Relaxed point defects in Ba2ScInSe4Te (Cmc21)

Each is one defect in a periodic cell, named by the atoms that it adds and removes. Nearby atoms may have rearranged, and its site needn't be the most stable one. Unless it was free, the lattice is the bulk crystal's, which may come from another functional.

One interstitial In atom (Ba12In7Sc6Se24Te6, charge +1), loosely relaxed in r2SCAN+rVV10:
55
Lattice="-6.3406 -9.2934 0 6.3406 -9.2934 0 0 0 13.6102" pbc="T T T"
Se 0.024 -13.199 0.426
Se -2.115 -3.962 0.419
Se 2.071 -3.912 0.396
Se 2.133 -10.321 1.736
Se -0.014 -1.02 1.732
Sc -2.14 -13.111 1.847
Se -2.104 -10.409 1.852
Sc 2.231 -13.254 2.181
Sc -0.106 -3.956 2.176
Te -4.224 -6.79 2.426
Te -0.025 -6.781 2.426
Te 4.218 -6.558 2.594
In -4.28 -10.402 3.315
In 0.064 -10.443 3.326
In 4.229 -10.32 3.267
Se -2.103 -3.569 4.056
Se 0.646 -12.895 4.245
Se 1.507 -3.583 4.213
In -2.094 -13.477 4.633
Ba -2.116 -6.798 5.146
Ba 0.125 -16.228 5.224
Ba 1.974 -6.928 5.219
Se -4.189 -9.305 5.601
Se -0.041 -9.312 5.595
Se 4.227 -9.235 5.565
Ba 2.171 -11.488 6.69
Ba -0.052 -2.209 6.672
Se -2.117 -14.586 7.121
Ba -2.116 -11.189 7.061
Se 2.156 -14.723 7.336
Se -0.055 -5.428 7.328
Se -0.013 -17.532 8.543
Se 2.104 -8.234 8.54
Se -2.127 -8.204 8.618
Sc 0.099 -14.714 9.055
Sc -2.124 -5.379 9.076
Sc 1.984 -5.419 9.061
Te -4.319 -11.912 9.347
Te 4.234 -11.863 9.345
Te 0.112 -11.91 9.359
In -4.266 -8.395 10.105
In 0.014 -8.397 10.1
In 4.215 -8.416 10.063
Se -2.125 -15.068 10.763
Se 2.091 -15.081 10.924
Se 0.002 -5.79 10.923
Ba -2.114 -11.807 11.923
Ba 2.143 -11.775 12.064
Ba -0.035 -2.472 12.058
Se -4.229 -9.373 12.434
Se -0.008 -9.378 12.428
Se 4.218 -9.311 12.431
Ba -0.008 -16.376 13.432
Ba -2.114 -7.117 13.4
Ba 2.1 -7.091 13.437

One interstitial In atom (Ba12In7Sc6Se24Te6, charge +2, atomic moments summing to 0.7 μB), relaxed in r2SCAN+rVV10:
55
Lattice="-6.3406 -9.2934 0 6.3406 -9.2934 0 0 0 13.6102" pbc="T T T"
Se 2.085 -3.931 0.434
Se 0.029 -13.215 0.453
Se -2.109 -3.958 0.538
Se 2.158 -10.393 1.747
Se -2.1 -10.35 1.705
Se -0.021 -1.102 1.749
Sc -2.123 -13.07 1.932
Sc 2.151 -13.205 2.245
Sc -0.014 -3.922 2.241
Te -4.264 -6.823 2.457
Te 0.005 -6.828 2.462
Te 4.219 -6.625 2.614
In -4.222 -9.834 3.134
In 0.019 -9.866 3.151
In 4.238 -10.305 3.305
Se 0.271 -12.717 4.145
Se -2.102 -3.582 4.104
Se 1.871 -3.426 4.128
In -2.1 -13.818 4.68
Ba -2.121 -6.758 5.218
Ba 0.147 -16.279 5.306
Ba 1.953 -6.968 5.303
Se -4.16 -9.296 5.616
Se -0.066 -9.293 5.623
Se 4.223 -9.257 5.61
Ba 2.138 -11.547 6.612
Ba -0.017 -2.258 6.602
Ba -2.115 -11.264 6.967
Se -2.116 -14.63 7.174
Se 2.135 -14.721 7.35
Se -0.043 -5.426 7.354
Se -0.006 -17.533 8.547
Se 2.085 -8.233 8.542
Se -2.131 -8.224 8.605
Sc 0.128 -14.729 9.115
Sc -2.132 -5.384 9.096
Sc 1.957 -5.437 9.125
Te -4.314 -11.904 9.335
Te 0.101 -11.902 9.336
Te 4.234 -11.837 9.295
In 4.207 -8.551 10.031
In -4.262 -8.51 10.082
In 0.001 -8.507 10.079
Se -2.123 -15.113 10.747
Se 2.11 -15.114 10.934
Se -0.027 -5.818 10.932
Ba -2.113 -11.856 11.932
Ba 2.161 -11.832 12.057
Ba -0.048 -2.531 12.057
Se -4.245 -9.401 12.443
Se 0.006 -9.403 12.438
Se 4.219 -9.341 12.438
Ba -0.019 -16.374 13.374
Ba -2.122 -7.115 13.374
Ba 2.107 -7.091 13.381

Se in place of one Ba atom (Ba11In6Sc6Se25Te6, charge +2), relaxed in r2SCAN+rVV10:
54
Lattice="-6.3406 -9.2934 0 6.3406 -9.2934 0 0 0 13.6102" pbc="T T T"
Se 0.005 -13.113 0.504
Se -2.196 -4.021 0.637
Se 2.209 -4.027 0.627
Se -2.11 -10.247 1.745
Se 2.126 -10.246 1.747
Se 0.007 -1.171 1.805
Sc -1.991 -12.981 2.301
Sc 2.009 -12.982 2.302
Sc 0.022 -3.973 2.326
Te -0.009 -6.78 2.522
Te -4.329 -6.597 2.514
Te 4.317 -6.594 2.516
In -4.204 -10.192 3.283
In 4.216 -10.211 3.284
In 0.007 -10.031 3.301
Se -0.007 -16.689 3.957
Se 0.007 -12.676 4.144
Se -2.184 -3.533 4.122
Se 2.197 -3.526 4.116
Ba -2.244 -6.752 5.276
Ba 2.229 -6.752 5.275
Se -4.337 -9.158 5.583
Se 4.338 -9.154 5.574
Se -0.001 -9.148 5.678
Ba 0.004 -2.324 6.176
Ba -2.151 -11.407 6.585
Ba 2.159 -11.414 6.581
Se -0.006 -5.507 7.318
Se -2.239 -14.52 7.456
Se 2.223 -14.533 7.466
Se -0.007 -17.393 8.503
Se -2.173 -8.335 8.609
Se 2.151 -8.328 8.6
Sc -0.016 -14.664 8.956
Sc -2.049 -5.587 9.073
Sc 2.031 -5.587 9.071
Te 0.019 -11.767 9.286
Te -1.444 -2.626 9.27
Te 1.432 -2.616 9.274
In -0.008 -8.609 10.086
In -4.318 -8.285 10.104
In 4.297 -8.292 10.093
Se -2.165 -15.01 10.967
Se 2.148 -15.011 10.977
Se -0.006 -5.913 10.969
Ba -2.16 -11.833 12.043
Ba 2.175 -11.83 12.051
Se -4.272 -9.372 12.397
Se 4.27 -9.369 12.391
Ba 0.004 -2.588 12.422
Se 0 -9.457 12.48
Ba -0.006 -16.284 13.296
Ba -2.11 -7.162 13.388
Ba 2.102 -7.165 13.39

Se in place of one Ba atom (Ba11In6Sc6Se25Te6, charge +4), loosely relaxed in r2SCAN+rVV10:
54
Lattice="-6.3406 -9.2934 0 6.3406 -9.2934 0 0 0 13.6102" pbc="T T T"
Se -0.008 -13.04 0.477
Se -2.222 -4.024 0.664
Se 2.215 -4.024 0.65
Se -2.144 -10.265 1.73
Se 2.144 -10.259 1.737
Se -0.004 -1.358 1.876
Te -1.419 -16.004 2.239
Te 1.387 -15.999 2.232
Sc 1.945 -13.012 2.249
Sc -1.95 -13.013 2.253
Te -0.02 -6.878 2.426
Sc 0.019 -4.037 2.381
In -0.003 -9.927 3.23
In -4.211 -10.253 3.278
In 4.204 -10.279 3.292
Se -2.247 -3.625 4.123
Se 2.246 -3.618 4.122
Se -0.002 -12.685 4.15
Ba -2.192 -6.798 5.2
Ba 2.158 -6.8 5.199
Ba -0.016 -15.956 5.452
Se -4.294 -9.218 5.582
Se 4.274 -9.217 5.584
Se -0.012 -9.182 5.657
Ba -0.004 -2.372 6.152
Ba -2.148 -11.439 6.601
Ba 2.136 -11.445 6.596
Se -0.017 -5.512 7.241
Se -2.21 -14.575 7.393
Se 2.174 -14.582 7.398
Se -0.018 -17.367 8.526
Se -2.152 -8.332 8.595
Se 2.114 -8.323 8.585
Sc -2.03 -5.555 9.031
Sc 1.984 -5.554 9.031
Sc -0.032 -14.595 9.131
Te 0.004 -11.75 9.325
Te -1.446 -2.574 9.276
Te 1.422 -2.564 9.284
In -4.294 -8.104 10.044
In 4.255 -8.113 10.036
In -0.015 -8.574 10.104
Se -2.259 -14.912 10.895
Se 2.219 -14.909 10.897
Se -0.018 -5.889 10.931
Ba -2.153 -11.808 12.087
Ba 2.146 -11.805 12.094
Se -4.508 -9.309 12.329
Se 4.48 -9.304 12.326
Ba -0.01 -2.807 12.414
Se -0.011 -9.375 12.507
Se -0.011 -17.322 13.21
Ba -2.25 -7.088 13.35
Ba 2.218 -7.092 13.355

Se in place of one Ba atom (Ba11In6Sc6Se25Te6, charge -2), relaxed in r2SCAN+rVV10:
54
Lattice="-6.3406 -9.2934 0 6.3406 -9.2934 0 0 0 13.6102" pbc="T T T"
Se -2.066 -3.978 0.616
Se 2.106 -3.909 0.61
Se 0.095 -13.041 0.909
Se -2.108 -10.455 1.822
Se 2.211 -10.487 1.862
Se 0.031 -1.262 1.854
Sc -2.195 -13.19 2.403
Te 0.048 -6.907 2.384
Te -4.368 -6.77 2.382
Sc 0.06 -3.975 2.416
Sc 2.342 -13.206 2.49
Te 4.33 -6.765 2.484
In -4.233 -9.534 3.042
In 4.321 -9.545 3.085
In 0.043 -9.947 3.22
Se 0.045 -12.793 4.22
Se -2.02 -3.661 4.245
Se 2.13 -3.645 4.2
Ba -2.124 -6.821 5.194
Ba 2.142 -6.815 5.222
Ba 0.019 -16.04 5.314
Se -4.224 -9.277 5.578
Se 4.272 -9.287 5.622
Se 0.006 -9.242 5.656
Ba -2.1 -11.569 6.544
Ba 2.127 -11.572 6.545
Ba 0.044 -2.295 6.513
Se -2.106 -14.71 7.271
Se 2.13 -14.736 7.327
Se -0.008 -5.468 7.258
Se 2.08 -8.343 8.495
Se 0.036 -17.577 8.582
Se -2.128 -8.311 8.597
Sc -2.085 -5.471 9.019
Sc 2.068 -5.457 8.964
Sc -0.016 -14.763 9.157
Te 4.254 -11.891 9.246
Te -4.231 -11.92 9.259
Te 0.011 -11.916 9.257
In 4.216 -8.79 10.006
In 0.02 -8.49 10.067
In -4.249 -8.427 10.169
Se 4.085 -6.065 10.612
Se 2.294 -15.087 10.83
Se 0.022 -5.823 10.884
Ba -2.128 -11.748 12.02
Ba 2.044 -11.998 12.082
Ba 0.006 -2.57 12.064
Se 4.185 -9.537 12.417
Se 0.071 -9.353 12.449
Se -4.331 -9.374 12.488
Se -0.769 -14.496 12.72
Ba -2.206 -7.109 13.336
Ba 2.401 -7.02 13.29

Se in place of one Ba atom (Ba11In6Sc6Se25Te6, charge -4), relaxed in r2SCAN+rVV10:
54
Lattice="-6.3406 -9.2934 0 6.3406 -9.2934 0 0 0 13.6102" pbc="T T T"
Se 0.025 -13.171 0.558
Se 2.191 -3.944 0.575
Se -2.05 -3.845 0.623
Se 1.864 -10.471 1.599
Se -2.088 -10.344 1.839
Se 0.34 -1.314 1.938
In 4.375 -9.398 1.967
Sc -2.101 -13.107 2.34
Sc 2.204 -13.072 2.381
Te -4.259 -6.714 2.355
Te 0.047 -6.836 2.491
Te 4.42 -6.607 2.458
Sc 0.057 -3.986 2.46
In -4.117 -9.417 3.201
In 0.025 -10.161 3.374
Se 0.088 -12.781 4.181
Se -2.04 -3.702 4.168
Se 2.218 -3.672 4.188
Se 3.244 -9.646 4.306
Ba 2.285 -6.765 5.306
Ba -2.222 -6.716 5.321
Se -4.166 -9.26 5.706
Se -0.09 -9.171 5.711
Se 4.567 -8.979 6.145
Ba 0.045 -2.282 6.368
Ba -2.067 -11.607 6.478
Ba 2.23 -11.386 6.699
Se 2.181 -14.509 7.431
Se -0.012 -5.336 7.368
Se -2.117 -14.64 7.5
Se 2.008 -8.103 8.547
Se 0.103 -17.313 8.579
Se -2.162 -8.076 8.633
Sc 0.07 -14.696 9.078
Sc 2.09 -5.462 9.133
Te -4.196 -11.759 9.237
Sc -2.121 -5.314 9.172
Te 0.009 -11.72 9.303
Te 4.374 -11.78 9.355
In -4.255 -8.95 9.889
In -0.04 -8.772 9.917
In 4.241 -8.677 10.134
Se -2.129 -14.982 10.979
Se 2.158 -14.889 11.004
Se 0.035 -5.671 11.011
Ba -2.074 -11.824 12.118
Ba 2.17 -11.753 12.086
Ba 0.073 -2.505 12.19
Se -4.169 -9.287 12.419
Se 0.001 -9.293 12.399
Se 4.324 -9.35 12.902
Ba 0.046 -16.184 13.16
Ba -2.061 -6.951 13.298
Ba 2.144 -7.007 13.341

Se in place of one Ba atom (Ba11In6Sc6Se25Te6, charge -3, atomic moments summing to 0.7 μB), relaxed in r2SCAN+rVV10:
54
Lattice="-6.3406 -9.2934 0 6.3406 -9.2934 0 0 0 13.6102" pbc="T T T"
Se 0.027 -13.162 0.568
Se 2.191 -3.932 0.583
Se -2.047 -3.845 0.618
Se 1.908 -10.461 1.547
Se -2.082 -10.334 1.863
Se 0.299 -1.291 1.861
In 4.349 -9.377 1.96
Sc -2.098 -13.085 2.335
Sc 2.22 -13.083 2.379
Te -4.262 -6.705 2.374
Te 4.411 -6.616 2.437
Te 0.043 -6.838 2.5
Sc 0.051 -3.987 2.454
In -4.152 -9.421 3.191
In 0.066 -10.104 3.368
Se 0.102 -12.746 4.153
Se -2.033 -3.71 4.173
Se 2.211 -3.663 4.172
Se 3.248 -9.655 4.31
Ba 2.301 -6.766 5.313
Ba -2.22 -6.733 5.321
Se -4.185 -9.267 5.7
Se -0.071 -9.164 5.736
Se 4.552 -8.999 6.157
Ba 0.049 -2.302 6.366
Ba -2.067 -11.605 6.451
Ba 2.22 -11.43 6.665
Se 0.006 -5.366 7.408
Se -2.117 -14.639 7.519
Se 2.173 -14.549 7.456
Se 0.071 -17.346 8.627
Se -2.154 -8.054 8.648
Se 2.051 -8.121 8.642
Sc 0.071 -14.674 9.085
Te -4.185 -11.754 9.234
Sc 2.092 -5.427 9.157
Sc -2.117 -5.302 9.197
Te 0.001 -11.724 9.29
Te 4.363 -11.712 9.35
In -4.23 -8.949 9.918
In -0.056 -8.802 9.954
In 4.26 -8.644 10.079
Se -2.124 -15.031 10.989
Se 2.157 -14.901 11.006
Se 0.023 -5.663 11.019
Ba -2.076 -11.831 12.126
Ba 2.152 -11.788 12.081
Ba 0.078 -2.522 12.178
Se -4.168 -9.296 12.437
Se -0.007 -9.307 12.429
Se 4.304 -9.331 12.688
Ba 0.06 -16.187 13.183
Ba -2.066 -6.959 13.316
Ba 2.124 -6.998 13.349

Se in place of one Sc atom (Ba12In6Sc5Se25Te6, charge +1), loosely relaxed in r2SCAN+rVV10:
54
Lattice="-6.3406 -9.2934 0 6.3406 -9.2934 0 0 0 13.6102" pbc="T T T"
Se 0.012 -13.178 0.533
Se -2.093 -3.919 0.534
Se 2.113 -3.922 0.536
Se -2.095 -10.364 1.757
Se 2.129 -10.362 1.756
Se 0.015 -1.08 1.763
Sc -2.099 -13.198 2.268
Sc 2.133 -13.195 2.271
Sc 0.013 -3.889 2.275
Te -4.245 -6.742 2.471
Te -0.01 -6.735 2.494
Te 4.233 -6.745 2.469
In 0.016 -10.162 3.268
In -4.21 -10.13 3.26
In 4.241 -10.125 3.262
Se 0.013 -12.793 4.123
Se -2.116 -3.495 4.128
Se 2.143 -3.501 4.127
Ba -0.002 -16.062 5.213
Ba -2.122 -6.764 5.207
Ba 2.112 -6.753 5.197
Se -4.224 -9.212 5.623
Se 0.003 -9.205 5.62
Se 4.227 -9.206 5.625
Ba -2.116 -11.483 6.565
Ba 2.127 -11.48 6.566
Ba 0.004 -2.218 6.597
Se -2.071 -14.661 7.349
Se 2.064 -14.651 7.35
Se -0.006 -5.4 7.332
Se 0 -17.694 8.502
Se -2.109 -8.241 8.545
Se 2.09 -8.24 8.545
Se -0.016 -14.633 9.004
Sc -2.098 -5.385 9.075
Sc 2.072 -5.389 9.078
Te 0.003 -12.026 9.309
Te -4.203 -11.861 9.276
Te 4.215 -11.856 9.283
In -4.251 -8.456 10.035
In 4.241 -8.469 10.024
In -0.009 -8.253 10.072
Se -2.112 -15.089 10.832
Se 2.105 -15.081 10.844
Se -0.007 -5.73 10.95
Ba 0.008 -2.485 12.044
Ba -2.145 -11.846 12.066
Ba 2.155 -11.842 12.067
Se -0.001 -9.407 12.317
Se -4.219 -9.338 12.415
Se 4.22 -9.338 12.411
Ba -0.003 -16.34 13.38
Ba -2.107 -7.096 13.444
Ba 2.101 -7.112 13.451

Se in place of one Sc atom (Ba12In6Sc5Se25Te6, charge -1), loosely relaxed in r2SCAN+rVV10:
54
Lattice="-6.3406 -9.2934 0 6.3406 -9.2934 0 0 0 13.6102" pbc="T T T"
Se 0.006 -13.173 0.536
Se 2.098 -3.939 0.55
Se -2.088 -3.938 0.55
Se 0.015 -1.071 1.744
Se -2.109 -10.377 1.761
Se 2.137 -10.374 1.76
Sc -2.116 -13.219 2.269
Sc 2.136 -13.214 2.271
Sc 0.01 -3.896 2.273
Te 4.268 -6.754 2.496
Te -4.282 -6.748 2.497
Te -0.01 -6.744 2.485
In 0.013 -10.193 3.26
In -4.233 -10.14 3.268
In 4.259 -10.135 3.266
Se 0.007 -12.816 4.103
Se -2.103 -3.494 4.114
Se 2.12 -3.494 4.114
Ba -2.086 -6.807 5.192
Ba 2.077 -6.801 5.193
Ba -0.006 -16.01 5.372
Se 0 -9.27 5.617
Se -4.234 -9.229 5.63
Se 4.237 -9.225 5.628
Ba -2.135 -11.541 6.607
Ba 2.144 -11.527 6.606
Ba 0.002 -2.241 6.687
Se -2.443 -14.664 7.301
Se 2.439 -14.655 7.303
Se -0.007 -5.438 7.341
Se 0.015 -14.074 8.08
Se -0.002 -17.75 8.511
Se -2.119 -8.289 8.568
Se 2.11 -8.29 8.573
Sc -2.036 -5.43 9.178
Sc 2.027 -5.43 9.166
Te -4.21 -11.901 9.313
Te 4.227 -11.902 9.313
Te 0.012 -11.826 9.33
In -0.004 -8.324 10.054
In -4.293 -8.21 10.062
In 4.287 -8.206 10.062
Se -0.004 -5.804 11.024
Se -2.355 -15.077 11.06
Se 2.343 -15.079 11.065
Ba -2.169 -11.888 12.047
Ba 0.004 -2.496 12.017
Ba 2.18 -11.882 12.051
Se -0.003 -9.479 12.314
Se -4.241 -9.365 12.366
Se 4.242 -9.363 12.367
Ba -0.003 -16.315 13.311
Ba -2.115 -7.163 13.441
Ba 2.108 -7.165 13.442

Se in place of one Sc atom (Ba12In6Sc5Se25Te6, charge -3), loosely relaxed in r2SCAN+rVV10:
54
Lattice="-6.3406 -9.2934 0 6.3406 -9.2934 0 0 0 13.6102" pbc="T T T"
Se -2.11 -3.888 0.523
Se 2.114 -3.875 0.489
Se -0.013 -13.201 0.559
Se -2.117 -10.355 1.728
Se 2.097 -10.36 1.727
Se 0.002 -1.052 1.696
Sc -2.132 -13.198 2.229
Sc 2.134 -13.189 2.237
Sc -0.004 -3.886 2.213
Te -0.003 -6.707 2.473
Te 4.2 -6.715 2.531
Te -4.272 -6.714 2.552
In -4.243 -10.116 3.238
In 4.23 -10.125 3.217
In -0.01 -10.197 3.259
Se -0.003 -12.8 4.111
Se -2.102 -3.468 4.067
Se 2.089 -3.461 4.053
Ba -2.117 -6.774 5.235
Ba 2.084 -6.807 5.216
Ba -0.004 -15.924 5.577
Se -0.031 -9.264 5.603
Se -4.236 -9.215 5.593
Se 4.239 -9.22 5.568
Ba -2.164 -11.575 6.586
Ba 2.138 -11.55 6.591
Ba 0.002 -2.188 6.608
Se -2.352 -14.671 7.248
Se 0.019 -5.342 7.185
Se 2.33 -14.651 7.325
Se -0.066 -17.861 8.385
Se 2.024 -8.208 8.501
Se -2.225 -8.139 8.537
Sc -1.939 -5.374 8.971
Sc 2.015 -5.395 8.981
Te -4.219 -11.861 9.236
Te -0.019 -11.805 9.163
Te 4.23 -11.803 9.222
In -0.118 -9.113 9.741
In 4.216 -8.362 9.933
In -4.489 -7.925 10.018
Se 0.205 -15.015 10.781
Se 0.052 -5.733 10.928
Se 3.886 -5.843 10.966
Se -3.498 -5.63 11.13
Ba -2.115 -11.875 11.915
Ba 2.082 -11.873 11.924
Ba -0.002 -2.529 11.907
Se -4.241 -9.292 12.231
Se -0.018 -9.391 12.324
Se 4.177 -9.37 12.317
Ba 2.04 -7.1 13.332
Ba -2.071 -7.189 13.464
Ba -0.036 -16.496 13.551

Se in place of one Sc atom (Ba12In6Sc5Se25Te6, charge -2, atomic moments summing to 0.6 μB), loosely relaxed in r2SCAN+rVV10:
54
Lattice="-6.3406 -9.2934 0 6.3406 -9.2934 0 0 0 13.6102" pbc="T T T"
Se -2.115 -3.898 0.536
Se 2.111 -3.885 0.503
Se -0.019 -13.205 0.555
Se -2.121 -10.361 1.728
Se 2.096 -10.368 1.719
Se -0.003 -1.059 1.687
Sc -2.13 -13.205 2.239
Sc 2.122 -13.197 2.248
Sc -0.007 -3.89 2.227
Te 0.001 -6.715 2.476
Te 4.203 -6.721 2.539
Te -4.281 -6.721 2.558
In -0.01 -10.166 3.245
In -4.251 -10.092 3.224
In 4.228 -10.102 3.202
Se -0.009 -12.791 4.107
Se -2.108 -3.463 4.066
Se 2.091 -3.456 4.052
Ba -2.12 -6.764 5.219
Ba 2.098 -6.796 5.21
Ba -0.006 -15.92 5.583
Se -0.036 -9.252 5.601
Se -4.239 -9.212 5.593
Se 4.238 -9.22 5.566
Ba -2.167 -11.578 6.515
Ba 2.125 -11.535 6.511
Ba 0.003 -2.2 6.517
Se 0.027 -5.347 7.179
Se -2.348 -14.66 7.274
Se 2.347 -14.625 7.342
Se -0.093 -17.903 8.395
Se -2.231 -8.187 8.53
Se 2.039 -8.239 8.495
Sc -1.918 -5.455 8.952
Sc 2.014 -5.453 8.979
Te -4.248 -11.878 9.229
Te -0.026 -11.79 9.169
Te 4.226 -11.84 9.203
In -0.105 -9.064 9.776
In 4.22 -8.279 9.958
In -4.498 -7.941 10.012
Se 0.279 -15.013 10.76
Se 0.049 -5.743 10.923
Se 3.897 -5.8 10.973
Se -3.469 -5.608 11.114
Ba -2.129 -11.851 11.976
Ba 2.082 -11.862 12.004
Ba -0.003 -2.542 11.988
Se -4.248 -9.29 12.225
Se -0.021 -9.385 12.339
Se 4.181 -9.373 12.299
Ba 2.055 -7.098 13.346
Ba -0.043 -16.487 13.548
Ba -2.089 -7.186 13.481

Se in place of one In atom (Ba12In5Sc6Se25Te6, charge +1), loosely relaxed in r2SCAN+rVV10:
54
Lattice="-6.3406 -9.2934 0 6.3406 -9.2934 0 0 0 13.6102" pbc="T T T"
Se 0.004 -13.165 0.52
Se -2.062 -3.925 0.536
Se 2.069 -3.932 0.537
Se -2.213 -10.357 1.763
Se 2.225 -10.34 1.763
Se 0.008 -1.066 1.767
Sc -2.149 -13.148 2.226
Sc 2.156 -13.144 2.222
Sc 0.005 -3.847 2.279
Te 0.003 -6.932 2.476
Te -4.256 -6.668 2.496
Te 4.253 -6.672 2.497
In -4.261 -10.135 3.302
In 4.273 -10.137 3.303
Se 0.001 -9.886 3.253
Se 0.004 -12.433 4.004
Se -2.085 -3.508 4.112
Se 2.096 -3.51 4.114
Ba -2.141 -6.71 5.222
Ba 2.138 -6.71 5.222
Ba 0 -16.101 5.251
Se 0.004 -9.226 5.58
Se -4.204 -9.221 5.654
Se 4.213 -9.221 5.655
Ba -2.128 -11.546 6.619
Ba 2.14 -11.545 6.622
Ba 0.005 -2.249 6.603
Se -2.101 -14.698 7.324
Se 2.088 -14.697 7.321
Se -0.007 -5.43 7.334
Se -0.011 -17.531 8.563
Se -2.121 -8.242 8.554
Se 2.095 -8.243 8.55
Sc -0.011 -14.71 9.078
Sc -2.124 -5.419 9.072
Sc 2.099 -5.418 9.073
Te -4.218 -11.872 9.271
Te 0.009 -11.861 9.276
Te 4.241 -11.873 9.274
In -4.239 -8.501 10.067
In -0.012 -8.472 10.071
In 4.214 -8.503 10.064
Se -2.129 -15.121 10.906
Se 2.112 -15.119 10.908
Se -0.009 -5.818 10.914
Ba -2.118 -11.863 12.003
Ba 2.13 -11.859 12.002
Ba 0.008 -2.564 12
Se -4.239 -9.394 12.443
Se 0 -9.401 12.43
Se 4.244 -9.396 12.441
Ba -0.002 -16.337 13.39
Ba -2.133 -7.097 13.378
Ba 2.132 -7.105 13.382

Te in place of one Ba atom (Ba11In6Sc6Se24Te7, charge +2), loosely relaxed in r2SCAN+rVV10:
54
Lattice="-6.3406 -9.2934 0 6.3406 -9.2934 0 0 0 13.6102" pbc="T T T"
Te -0.052 -15.933 0.158
Se -0.012 -13.314 0.445
Se 2.117 -3.907 0.547
Se -2.124 -3.916 0.553
Se -2.095 -10.41 1.741
Se 2.088 -10.429 1.738
Se 0.001 -1.202 1.745
Te -4.395 -6.827 2.206
Te 4.321 -6.816 2.197
Sc 0.004 -3.979 2.232
Sc -2.2 -13.116 2.304
Sc 2.188 -13.141 2.298
Te -0.016 -6.848 2.463
In -4.241 -10.303 3.237
In 4.233 -10.325 3.23
In 0 -10.009 3.264
Se -0.009 -12.808 4.047
Se -2.139 -3.623 4.135
Se 2.138 -3.618 4.133
Ba -0.018 -16.01 5.259
Ba -2.102 -6.791 5.326
Ba 2.068 -6.799 5.345
Se -4.234 -9.204 5.506
Se 4.213 -9.213 5.493
Se -0.014 -9.261 5.686
Ba -2.137 -11.546 6.619
Ba 2.111 -11.543 6.614
Ba 0 -2.173 6.65
Se -0.016 -5.362 7.342
Se -2.134 -14.711 7.386
Se 2.105 -14.705 7.361
Se -0.012 -17.475 8.568
Se -2.182 -8.187 8.628
Se 2.146 -8.182 8.659
Sc -0.003 -14.665 9.116
Sc -2.118 -5.377 9.123
Sc 2.049 -5.376 9.107
Te -4.23 -11.831 9.285
Te 0.004 -11.784 9.288
Te 4.228 -11.82 9.284
In -0.028 -8.642 10.024
In -4.309 -8.37 10.163
In 4.294 -8.369 10.17
Se -0.019 -5.794 10.907
Se -2.036 -15.018 11.01
Se 2.057 -15.006 10.97
Ba -2.186 -11.76 11.981
Ba 2.177 -11.755 11.995
Ba -0.004 -2.519 12.014
Se -0.009 -9.401 12.462
Se -4.355 -9.281 12.517
Se 4.342 -9.27 12.532
Ba -2.118 -7.054 13.233
Ba 2.073 -7.042 13.221

Te in place of one Ba atom (Ba11In6Sc6Se24Te7, charge -2), loosely relaxed in r2SCAN+rVV10:
54
Lattice="-6.3406 -9.2934 0 6.3406 -9.2934 0 0 0 13.6102" pbc="T T T"
Se 0.26 -12.696 0.401
Se -2.071 -3.896 0.517
Se 2.053 -3.914 0.525
Te -0.87 -15.155 0.69
Se -2.135 -10.49 1.787
Se 2.187 -10.467 1.847
Se 0.021 -1.258 1.845
Sc 2.209 -13.17 2.237
Sc -2.143 -13.256 2.263
Sc 0.097 -3.993 2.336
Te -0.034 -6.894 2.433
Te -4.202 -6.781 2.511
Te 3.996 -7.25 2.673
In -4.24 -9.601 3.045
In 0.01 -10.071 3.211
In 4.289 -10.079 3.359
Se 0.01 -12.871 4.055
Se 2.133 -3.726 4.128
Se -2.107 -3.572 4.12
Ba -0.019 -16.118 5.231
Ba -2.12 -6.812 5.241
Ba 2.044 -6.858 5.332
Se -4.224 -9.304 5.581
Se -0.04 -9.325 5.645
Se 4.256 -9.328 5.809
Ba -2.138 -11.651 6.459
Ba 2.106 -11.617 6.543
Ba 0.056 -2.362 6.466
Se -2.114 -14.76 7.271
Se 2.083 -14.749 7.29
Se -0.044 -5.475 7.329
Se 0.013 -17.533 8.594
Se 2.115 -8.268 8.604
Se -2.173 -8.249 8.597
Sc 2.097 -5.403 9.04
Sc -0.034 -14.713 9.052
Sc -2.166 -5.415 9.058
Te -4.21 -11.88 9.205
Te -0.017 -11.878 9.207
Te 4.304 -11.881 9.16
In -0.033 -8.358 10.069
In 4.265 -8.363 10.139
In -4.275 -8.338 10.187
Se -2.201 -15.027 10.786
Se 2.128 -15.018 10.879
Se -0.026 -5.751 10.906
Ba 2.251 -11.727 11.837
Ba -2.103 -11.853 12
Ba 0.025 -2.499 12.009
Se 0.02 -9.338 12.393
Se 4.323 -9.34 12.444
Se -4.218 -9.4 12.459
Ba -2.218 -7.049 13.359
Ba 2.236 -7.038 13.352

Te in place of one Ba atom (Ba11In6Sc6Se24Te7, charge -4), relaxed in r2SCAN+rVV10:
54
Lattice="-6.3406 -9.2934 0 6.3406 -9.2934 0 0 0 13.6102" pbc="T T T"
Se -2.094 -3.938 0.59
Se 2.117 -3.949 0.593
Se 0.012 -12.671 1.011
Se 0.026 -1.192 1.838
Se -2.19 -10.345 1.879
Se 2.238 -10.342 1.888
Sc -2.228 -13.091 2.421
Sc 2.26 -13.08 2.416
Te -0.011 -6.79 2.374
Sc 0.014 -3.941 2.4
Te -4.426 -6.661 2.489
Te 4.391 -6.68 2.488
In 4.352 -9.465 3.102
In -4.301 -9.436 3.082
In 0.019 -10.394 3.26
Se -2.072 -3.591 4.19
Se 2.099 -3.606 4.193
Se 0.008 -12.868 4.381
Ba -2.143 -6.823 5.132
Ba 2.143 -6.83 5.133
Ba -0.005 -16.019 5.473
Se 0.005 -9.266 5.549
Se -4.26 -9.258 5.629
Se 4.273 -9.259 5.644
Ba 0.012 -2.291 6.467
Ba 2.133 -11.552 6.619
Ba -2.114 -11.549 6.617
Se 0.006 -5.469 7.055
Se -2.196 -14.71 7.287
Se 2.196 -14.71 7.276
Se -2.073 -8.404 8.482
Se 2.066 -8.403 8.491
Se -0.011 -17.5 8.709
Sc -1.975 -5.417 8.824
Sc 1.983 -5.424 8.837
Te -4.257 -11.874 9.233
Te 4.285 -11.874 9.225
Te 0.008 -12.012 9.286
Sc 0.003 -14.871 9.615
In -4.151 -8.479 10.129
In 4.137 -8.46 10.142
In -0.007 -8.443 10.067
Se -3.688 -5.874 10.672
Se 3.689 -5.864 10.7
Se -0.004 -5.813 10.799
Ba -2.031 -12.106 12.047
Ba 2.049 -12.118 12.028
Ba 0.006 -2.564 12.025
Se -4.153 -9.55 12.411
Se 4.143 -9.558 12.408
Se -0.005 -9.4 12.409
Te 0.014 -15.121 12.496
Ba -2.335 -7.109 13.392
Ba 2.304 -7.128 13.398
